Relaxed point defects in RbTeIn (P63mc)

Each is one defect in a periodic cell, named by the atoms that it adds and removes. Nearby atoms may have rearranged, and its site needn't be the most stable one. Unless it was free, the lattice is the bulk crystal's, which may come from another functional.

One In vacancy (In23Rb24Te24), relaxed in r2SCAN+rVV10:
71
Lattice="0 0 13.6296 13.5741 7.837 0 -13.5741 7.837 0" pbc="T T T"
Rb -4.643 7.918 0.038
Rb 4.643 7.918 0.038
Rb -2.273 11.613 0.038
Rb 2.273 11.613 0.038
Rb -6.658 11.817 0.038
Rb 6.658 11.817 0.038
Te 0 2.612 2.015
Te -4.413 2.622 2.218
Te 4.413 2.622 2.218
Te -2.215 6.429 2.218
Te 2.215 6.429 2.218
Te -11.376 6.623 2.218
Te 11.376 6.623 2.218
Te -6.776 6.524 2.524
Te 6.776 6.524 2.524
Te 0 10.462 2.524
Te -4.525 10.449 2.683
Te 4.525 10.449 2.683
In -2.101 1.399 3.804
In 2.101 1.399 3.804
In 0 5.038 3.804
In -4.315 5.103 3.883
In 4.315 5.103 3.883
In -9.196 5.426 3.942
In 9.196 5.426 3.942
In -2.162 8.915 3.942
In 2.162 8.915 3.942
In -7.035 9.17 3.942
In 7.035 9.17 3.942
In 0 13.304 3.883
Rb -6.763 3.98 6.553
Rb 6.763 3.98 6.553
Rb -4.566 7.786 6.553
Rb 4.566 7.786 6.553
Rb -2.197 11.745 6.553
Rb 2.197 11.745 6.553
Rb 0 7.554 6.924
Rb -9.295 7.979 6.924
Rb 9.295 7.979 6.924
Rb 0 0.203 7.228
Rb -2.087 3.817 7.228
Rb 2.087 3.817 7.228
Te -6.692 9.115 9.025
Te 6.692 9.115 9.025
Te -2.286 9.239 9.025
Te 2.286 9.239 9.025
Te -4.596 12.994 9.025
Te 4.596 12.994 9.025
Te -4.545 5.236 9.191
Te 4.545 5.236 9.191
Te 0 13.038 9.191
Te 0 5.332 9.9
Te -11.219 9.09 9.9
Te 11.219 9.09 9.9
In -6.817 6.548 10.647
In 6.817 6.548 10.647
In -4.525 10.449 10.649
In 0 10.415 10.647
In 4.525 10.449 10.649
In -2.461 6.84 10.777
In 2.461 6.84 10.777
In -8.682 10.467 10.777
In 8.682 10.467 10.777
In -2.431 14.041 10.777
In 2.431 14.041 10.777
Rb 0 0.06 12.96
Rb -2.211 3.889 12.96
Rb 2.211 3.889 12.96
Rb -9.057 7.841 13.452
Rb 0 7.828 13.452
Rb 9.057 7.841 13.452
